Relaxed structures: P-3m1 Ta2C(10-10) on Fd-3m LaNi2(100)

5 cells of Ta2C(10-10) on 3 of LaNi2(100), with [0001] along [011]; the film is strained by +4.3% and −0.5% in the plane and −1.4% along its normal. The learned potential PET-MAD placed the film on the substrate, for up to three pairs of terminations. DFT then relaxed up to 6 Å on each side of the interface, with the rest of the substrate held and the rest of the film rigid, and the same atoms of each slab alone.

The interface (25 C, 21 La, 42 Ni and 50 Ta atoms), relaxed in r2SCAN+rVV10:
138
Lattice="5.1454 0 0 0 15.4363 0 0 0 38.4" pbc="T T F"
Ni 0.004 1.285 6.819
Ni 0.002 3.863 6.822
Ni 0.004 6.431 6.819
Ni 0.002 9.008 6.822
Ni 0.004 11.576 6.819
Ni 0.002 14.153 6.822
La 2.572 2.581 6.86
La 2.572 7.727 6.86
La 2.572 12.872 6.86
Ni 1.368 0.002 8.345
Ni 3.78 0 8.346
Ni 1.368 5.147 8.345
Ni 3.78 5.145 8.346
Ni 1.368 10.292 8.345
Ni 3.78 10.29 8.346
La 0.001 2.571 9.151
La 0.001 7.716 9.151
La 0.001 12.862 9.151
Ni 2.575 1.32 10.072
Ni 2.573 3.825 10.07
Ni 2.575 6.466 10.072
Ni 2.573 8.971 10.07
Ni 2.575 11.611 10.072
Ni 2.573 14.116 10.07
La 0.002 5.143 10.96
La 0.002 10.289 10.96
La 0.002 15.434 10.96
Ni 1.286 2.573 11.883
Ni 3.859 2.573 11.883
Ni 1.286 7.718 11.883
Ni 3.859 7.718 11.883
Ni 1.286 12.864 11.883
Ni 3.859 12.864 11.883
La 2.573 0 12.792
La 2.573 5.145 12.792
La 2.573 10.291 12.792
Ni 5.131 6.377 13.571
Ni 5.131 9.059 13.573
Ni 0.009 1.319 13.671
Ni 0.006 3.815 13.701
Ni 0.007 11.62 13.703
Ni 0.009 14.118 13.672
La 2.514 7.718 14.505
La 2.594 2.549 14.773
La 2.594 12.887 14.773
Ni 1.287 0.001 15.37
Ni 3.952 0.001 15.399
Ni 1.282 5.106 15.421
Ni 1.283 10.327 15.426
Ni 3.912 5.092 15.454
Ni 3.91 10.343 15.458
La 5.072 7.716 15.945
Ni 2.648 1.204 17.178
Ni 2.651 14.228 17.18
Ni 2.605 3.982 17.268
Ni 2.697 6.412 17.266
Ni 2.704 9.026 17.272
Ni 2.6 11.459 17.277
La 0.009 3.007 17.579
La 0.008 12.386 17.578
La 0.153 15.415 18.081
La 0.279 5.943 18.313
La 0.287 9.456 18.326
Ta 2.698 1.589 19.622
Ta 2.813 7.699 19.596
Ta 2.699 13.799 19.621
Ta 2.723 4.62 19.688
Ta 2.725 10.775 19.691
C 4.016 3.077 20.352
C 4.019 12.315 20.355
C 3.924 15.414 20.361
C 4.035 6.154 20.459
C 4.038 9.24 20.463
Ta 0.116 1.514 21.21
Ta 0.116 13.88 21.21
Ta 0.154 4.551 21.271
Ta 0.174 7.696 21.29
Ta 0.155 10.843 21.276
Ta 2.711 3.059 22.248
Ta 2.728 6.156 22.243
Ta 2.728 9.241 22.244
Ta 2.712 12.338 22.249
Ta 2.695 15.416 22.227
C 4.042 1.515 23.066
C 4.047 4.599 23.094
C 4.058 7.695 23.096
C 4.048 10.792 23.096
C 4.042 13.877 23.066
Ta 0.18 15.411 23.945
Ta 0.192 3.047 23.954
Ta 0.19 6.14 23.965
Ta 0.19 9.244 23.966
Ta 0.192 12.338 23.955
Ta 2.765 1.53 24.877
Ta 2.765 4.617 24.877
Ta 2.765 7.705 24.877
Ta 2.765 10.792 24.877
Ta 2.765 13.879 24.877
C 4.064 3.059 25.761
C 4.064 6.146 25.761
C 4.064 9.233 25.761
C 4.064 12.321 25.761
C 4.064 15.408 25.761
Ta 0.221 1.497 26.644
Ta 0.221 4.584 26.644
Ta 0.221 7.671 26.644
Ta 0.221 10.759 26.644
Ta 0.221 13.846 26.644
Ta 2.784 3.054 27.557
Ta 2.784 6.141 27.557
Ta 2.784 9.228 27.557
Ta 2.784 12.315 27.557
Ta 2.784 15.403 27.557
C 4.065 1.506 28.432
C 4.065 4.593 28.432
C 4.065 7.68 28.432
C 4.065 10.768 28.432
C 4.065 13.855 28.432
Ta 0.295 3.045 29.232
Ta 0.295 6.132 29.232
Ta 0.295 9.22 29.232
Ta 0.295 12.307 29.232
Ta 0.295 15.394 29.232
Ta 2.897 1.505 30.247
Ta 2.897 4.592 30.247
Ta 2.897 7.679 30.247
Ta 2.897 10.767 30.247
Ta 2.897 13.854 30.247
C 4.146 3.047 31.152
C 4.146 6.134 31.152
C 4.146 9.221 31.152
C 4.146 12.309 31.152
C 4.146 15.396 31.152
Ta 0.314 1.5 31.655
Ta 0.314 4.588 31.655
Ta 0.314 7.675 31.655
Ta 0.314 10.762 31.655
Ta 0.314 13.849 31.655

The strained slab of P-3m1 Ta2C(10-10) alone (25 C and 50 Ta atoms), relaxed in r2SCAN+rVV10:
75
Lattice="5.1454 0 0 0 15.4363 0 0 0 25.6" pbc="T T F"
Ta 2.656 1.522 6.856
Ta 2.656 4.61 6.856
Ta 2.657 7.698 6.855
Ta 2.658 10.784 6.855
Ta 2.657 13.871 6.856
C 3.987 3.066 7.375
C 3.988 6.154 7.375
C 3.989 9.241 7.375
C 3.988 12.328 7.375
C 3.988 15.415 7.375
Ta 0.086 1.523 8.274
Ta 0.086 4.61 8.274
Ta 0.087 7.697 8.274
Ta 0.087 10.784 8.274
Ta 0.087 13.872 8.274
Ta 2.705 3.068 9.301
Ta 2.705 6.156 9.301
Ta 2.705 9.243 9.3
Ta 2.705 12.33 9.3
Ta 2.705 15.417 9.301
C 4.074 1.522 10.125
C 4.074 4.609 10.125
C 4.075 7.697 10.125
C 4.075 10.784 10.125
C 4.075 13.871 10.125
Ta 0.213 3.062 10.998
Ta 0.213 6.149 10.998
Ta 0.213 9.237 10.997
Ta 0.213 12.324 10.997
Ta 0.213 15.411 10.997
Ta 2.785 1.531 11.915
Ta 2.785 4.619 11.915
Ta 2.785 7.706 11.915
Ta 2.785 10.793 11.915
Ta 2.785 13.88 11.915
C 4.084 3.06 12.799
C 4.084 6.147 12.799
C 4.084 9.235 12.799
C 4.084 12.322 12.799
C 4.084 15.409 12.799
Ta 0.241 1.498 13.682
Ta 0.241 4.585 13.682
Ta 0.241 7.673 13.682
Ta 0.241 10.76 13.682
Ta 0.241 13.847 13.682
Ta 2.805 3.055 14.595
Ta 2.805 6.142 14.595
Ta 2.805 9.229 14.595
Ta 2.805 12.316 14.595
Ta 2.805 15.404 14.595
C 4.085 1.507 15.47
C 4.085 4.594 15.47
C 4.085 7.681 15.47
C 4.085 10.769 15.47
C 4.085 13.856 15.47
Ta 0.315 3.046 16.27
Ta 0.315 6.133 16.27
Ta 0.315 9.221 16.27
Ta 0.315 12.308 16.27
Ta 0.315 15.395 16.27
Ta 2.917 1.506 17.285
Ta 2.917 4.593 17.285
Ta 2.917 7.681 17.285
Ta 2.917 10.768 17.285
Ta 2.917 13.855 17.285
C 4.167 3.048 18.19
C 4.167 6.135 18.19
C 4.167 9.222 18.19
C 4.167 12.31 18.19
C 4.167 15.397 18.19
Ta 0.334 1.501 18.693
Ta 0.334 4.589 18.693
Ta 0.334 7.676 18.693
Ta 0.334 10.763 18.693
Ta 0.334 13.85 18.693

The interface (25 C, 21 La, 42 Ni and 50 Ta atoms), relaxed in r2SCAN+rVV10:
138
Lattice="5.1454 0 0 0 15.4363 0 0 0 40.32" pbc="T T F"
La 2.571 5.134 7.339
La 2.571 10.28 7.339
La 2.571 15.425 7.339
Ni 0 1.243 8.428
Ni 0 3.894 8.434
Ni 0 6.389 8.428
Ni 0 9.039 8.434
Ni 0 11.534 8.428
Ni 0 14.185 8.434
La 2.573 2.563 9.201
La 2.573 7.708 9.201
La 2.573 12.854 9.201
Ni 1.337 5.142 10.092
Ni 3.805 5.142 10.094
Ni 1.337 10.287 10.092
Ni 3.805 10.288 10.094
Ni 1.337 15.433 10.092
Ni 3.805 15.433 10.094
La 0.002 2.573 11.035
La 0.002 7.718 11.035
La 0.002 12.864 11.035
Ni 2.574 1.291 11.921
Ni 2.574 3.853 11.92
Ni 2.574 6.437 11.921
Ni 2.574 8.998 11.92
Ni 2.574 11.582 11.921
Ni 2.574 14.144 11.92
La 0 0 12.823
La 0 5.145 12.823
La 0 10.291 12.823
Ni 1.286 2.573 13.732
Ni 3.859 2.573 13.732
Ni 1.286 7.718 13.732
Ni 3.859 7.718 13.732
Ni 1.286 12.864 13.732
Ni 3.859 12.864 13.732
La 2.571 5.226 14.631
La 2.571 15.36 14.63
La 2.572 10.29 14.696
Ni 0.006 1.288 15.5
Ni 0.006 3.86 15.501
Ni 0.001 6.48 15.534
Ni 0.001 14.104 15.532
Ni 0.004 8.969 15.557
Ni 0.004 11.616 15.555
La 2.602 2.575 16.316
La 2.607 7.691 16.6
La 2.606 12.894 16.594
Ni 1.194 5.157 17.24
Ni 1.193 15.429 17.237
Ni 3.933 15.428 17.248
Ni 3.932 5.157 17.251
Ni 1.22 10.294 17.279
Ni 3.907 10.294 17.297
Ni 2.543 1.343 18.718
Ni 2.543 3.804 18.722
Ni 2.517 6.123 19.009
Ni 2.522 9.08 18.979
Ni 2.523 11.518 18.976
Ni 2.518 14.461 19.003
La 0.028 2.58 19.135
La 0.041 7.949 19.224
La 0.041 12.645 19.221
Ta 2.834 0.971 21.068
Ta 2.834 4.201 21.069
Ta 2.943 10.302 21.108
Ta 2.794 7.28 21.15
Ta 2.795 13.326 21.151
C 4.11 2.585 21.731
C 4.122 5.703 21.8
C 4.237 8.765 21.793
C 4.237 11.84 21.793
C 4.121 14.903 21.799
Ta 0.237 1.036 22.628
Ta 0.237 4.133 22.628
Ta 0.335 10.303 22.644
Ta 0.268 7.183 22.687
Ta 0.268 13.423 22.686
Ta 2.843 2.587 23.633
Ta 2.833 5.675 23.68
Ta 2.895 8.766 23.666
Ta 2.895 11.843 23.666
Ta 2.833 14.935 23.68
C 4.196 1.047 24.471
C 4.196 4.121 24.471
C 4.208 7.211 24.501
C 4.249 10.302 24.49
C 4.208 13.394 24.5
Ta 0.343 2.58 25.35
Ta 0.345 5.655 25.367
Ta 0.364 8.752 25.37
Ta 0.364 11.846 25.37
Ta 0.344 14.942 25.367
Ta 2.924 1.05 26.285
Ta 2.924 4.137 26.285
Ta 2.924 7.224 26.285
Ta 2.924 10.312 26.285
Ta 2.924 13.399 26.285
C 4.223 2.578 27.168
C 4.223 5.666 27.168
C 4.223 8.753 27.168
C 4.223 11.84 27.168
C 4.223 14.927 27.168
Ta 0.38 1.016 28.052
Ta 0.38 4.104 28.052
Ta 0.38 7.191 28.052
Ta 0.38 10.278 28.052
Ta 0.38 13.365 28.052
Ta 2.944 2.573 28.965
Ta 2.944 5.66 28.965
Ta 2.944 8.748 28.965
Ta 2.944 11.835 28.965
Ta 2.944 14.922 28.965
C 4.224 1.025 29.84
C 4.224 4.113 29.84
C 4.224 7.2 29.84
C 4.224 10.287 29.84
C 4.224 13.374 29.84
Ta 0.454 2.565 30.64
Ta 0.454 5.652 30.64
Ta 0.454 8.739 30.64
Ta 0.454 11.826 30.64
Ta 0.454 14.914 30.64
Ta 3.056 1.024 31.655
Ta 3.056 4.112 31.655
Ta 3.056 7.199 31.655
Ta 3.056 10.286 31.655
Ta 3.056 13.373 31.655
C 4.306 2.566 32.56
C 4.306 5.654 32.56
C 4.306 8.741 32.56
C 4.306 11.828 32.56
C 4.306 14.915 32.56
Ta 0.473 1.02 33.063
Ta 0.473 4.107 33.063
Ta 0.473 7.194 33.063
Ta 0.473 10.282 33.063
Ta 0.473 13.369 33.063

The interface (25 C, 21 La, 42 Ni and 50 Ta atoms), relaxed in r2SCAN+rVV10:
138
Lattice="5.1454 0 0 0 15.4363 0 0 0 38.4" pbc="T T F"
La 2.571 5.134 6.788
La 2.571 10.28 6.788
La 2.571 15.425 6.788
Ni 0 1.243 7.876
Ni 0 3.894 7.883
Ni 0 6.389 7.876
Ni 0 9.039 7.883
Ni 0 11.534 7.876
Ni 0 14.185 7.883
La 2.573 2.563 8.65
La 2.573 7.708 8.65
La 2.573 12.854 8.65
Ni 1.337 5.142 9.541
Ni 3.805 5.142 9.543
Ni 1.337 10.287 9.541
Ni 3.805 10.288 9.543
Ni 1.337 15.433 9.541
Ni 3.805 15.433 9.543
La 0.002 2.573 10.484
La 0.002 7.718 10.484
La 0.002 12.864 10.484
Ni 2.574 1.291 11.37
Ni 2.574 3.853 11.368
Ni 2.574 6.437 11.37
Ni 2.574 8.998 11.368
Ni 2.574 11.582 11.37
Ni 2.574 14.144 11.368
La 0 0 12.271
La 0 5.145 12.271
La 0 10.291 12.271
Ni 1.286 2.573 13.181
Ni 3.859 2.573 13.181
Ni 1.286 7.718 13.181
Ni 3.859 7.718 13.181
Ni 1.286 12.864 13.181
Ni 3.859 12.864 13.181
La 2.575 0.092 14.139
La 2.576 5.048 14.148
La 2.553 10.294 14.074
Ni 5.121 8.971 14.871
Ni 5.121 11.615 14.872
Ni 0.008 6.377 14.992
Ni 0.007 14.21 14.995
Ni 0.088 1.279 15.09
Ni 0.084 3.871 15.084
La 2.625 7.638 15.846
La 2.625 12.953 15.85
La 2.908 2.559 16.073
Ni 1.173 10.293 16.525
Ni 3.797 10.292 16.539
Ni 1.385 5.182 16.858
Ni 1.379 15.41 16.868
Ni 3.996 5.237 17.16
Ni 4.002 15.353 17.183
La 0.1 7.843 17.599
La 0.099 12.739 17.598
La 0.406 2.598 17.737
Ni 2.442 9.204 18.276
Ni 2.444 11.383 18.274
Ni 2.544 0.927 18.918
Ni 2.56 4.224 18.908
Ni 2.528 6.893 18.974
Ni 2.524 13.695 18.976
C 3.898 5.627 19.263
C 3.892 14.963 19.258
C 3.504 2.576 19.406
C 3.652 8.578 19.495
C 3.65 12.011 19.496
Ta 4.725 10.294 20.271
Ta 4.827 1.047 20.373
Ta 4.83 4.108 20.384
Ta 4.851 7.141 20.497
Ta 4.849 13.449 20.495
Ta 2.227 2.577 21.124
Ta 2.223 8.711 21.103
Ta 2.222 11.879 21.104
Ta 2.234 5.613 21.218
Ta 2.232 14.978 21.219
C 3.476 10.294 22.018
C 3.518 1.047 22.091
C 3.517 4.105 22.093
C 3.471 7.194 22.115
C 3.47 13.394 22.115
Ta 4.795 2.574 22.993
Ta 4.807 5.645 23.012
Ta 4.779 8.761 22.981
Ta 4.779 11.825 22.98
Ta 4.807 14.941 23.011
Ta 2.2 10.299 23.82
Ta 2.205 1.041 23.853
Ta 2.205 4.12 23.853
Ta 2.191 7.21 23.852
Ta 2.191 13.388 23.852
C 3.48 2.578 24.752
C 3.48 5.665 24.752
C 3.48 8.752 24.752
C 3.48 11.839 24.752
C 3.48 14.927 24.752
Ta 4.782 1.016 25.635
Ta 4.782 4.103 25.635
Ta 4.782 7.19 25.635
Ta 4.782 10.277 25.635
Ta 4.782 13.365 25.635
Ta 2.181 2.593 26.519
Ta 2.181 5.68 26.519
Ta 2.181 8.767 26.519
Ta 2.181 11.854 26.519
Ta 2.181 14.942 26.519
C 3.482 1.038 27.402
C 3.482 4.125 27.402
C 3.482 7.213 27.402
C 3.482 10.3 27.402
C 3.482 13.387 27.402
Ta 4.762 2.576 28.279
Ta 4.762 5.663 28.279
Ta 4.762 8.75 28.279
Ta 4.762 11.838 28.279
Ta 4.762 14.925 28.279
Ta 2.182 1.038 29.173
Ta 2.182 4.125 29.173
Ta 2.182 7.212 29.173
Ta 2.182 10.299 29.173
Ta 2.182 13.386 29.173
C 3.483 2.58 30.058
C 3.483 5.668 30.058
C 3.483 8.755 30.058
C 3.483 11.842 30.058
C 3.483 14.929 30.058
Ta 4.791 1.036 30.907
Ta 4.791 4.123 30.907
Ta 4.791 7.21 30.907
Ta 4.791 10.298 30.907
Ta 4.791 13.385 30.907
Ta 2.094 2.581 31.675
Ta 2.094 5.668 31.675
Ta 2.094 8.755 31.675
Ta 2.094 11.843 31.675
Ta 2.094 14.93 31.675

The strained slab of P-3m1 Ta2C(10-10) alone (25 C and 50 Ta atoms), relaxed in r2SCAN+rVV10:
75
Lattice="5.1454 0 0 0 15.4363 0 0 0 25.6" pbc="T T F"
C 3.589 2.579 6.736
C 3.59 5.666 6.736
C 3.59 8.753 6.736
C 3.589 11.84 6.736
C 3.589 14.928 6.736
Ta 4.675 1.035 7.477
Ta 4.675 4.122 7.477
Ta 4.675 7.21 7.477
Ta 4.675 10.297 7.477
Ta 4.675 13.384 7.477
Ta 2.234 2.579 8.257
Ta 2.234 5.666 8.257
Ta 2.234 8.754 8.257
Ta 2.234 11.841 8.257
Ta 2.234 14.928 8.257
C 3.436 1.035 9.235
C 3.436 4.122 9.235
C 3.436 7.209 9.235
C 3.436 10.297 9.235
C 3.436 13.384 9.235
Ta 4.742 2.578 10.152
Ta 4.742 5.665 10.152
Ta 4.742 8.752 10.152
Ta 4.742 11.839 10.152
Ta 4.742 14.927 10.152
Ta 2.155 1.039 11.002
Ta 2.155 4.126 11.002
Ta 2.155 7.214 11.002
Ta 2.155 10.301 11.002
Ta 2.155 13.388 11.002
C 3.439 2.58 11.911
C 3.439 5.667 11.911
C 3.439 8.754 11.911
C 3.439 11.841 11.911
C 3.439 14.929 11.911
Ta 4.742 1.018 12.794
Ta 4.742 4.105 12.794
Ta 4.742 7.192 12.794
Ta 4.742 10.28 12.794
Ta 4.742 13.367 12.794
Ta 2.14 2.595 13.678
Ta 2.14 5.682 13.678
Ta 2.14 8.769 13.678
Ta 2.14 11.857 13.678
Ta 2.14 14.944 13.678
C 3.442 1.04 14.561
C 3.442 4.128 14.561
C 3.442 7.215 14.561
C 3.442 10.302 14.561
C 3.442 13.389 14.561
Ta 4.722 2.578 15.438
Ta 4.722 5.665 15.438
Ta 4.722 8.752 15.438
Ta 4.722 11.84 15.438
Ta 4.722 14.927 15.438
Ta 2.141 1.04 16.332
Ta 2.141 4.127 16.332
Ta 2.141 7.214 16.332
Ta 2.141 10.302 16.332
Ta 2.141 13.389 16.332
C 3.443 2.583 17.217
C 3.443 5.67 17.217
C 3.443 8.757 17.217
C 3.443 11.844 17.217
C 3.443 14.932 17.217
Ta 4.75 1.038 18.067
Ta 4.75 4.125 18.067
Ta 4.75 7.213 18.067
Ta 4.75 10.3 18.067
Ta 4.75 13.387 18.067
Ta 2.054 2.583 18.834
Ta 2.054 5.67 18.834
Ta 2.054 8.758 18.834
Ta 2.054 11.845 18.834
Ta 2.054 14.932 18.834
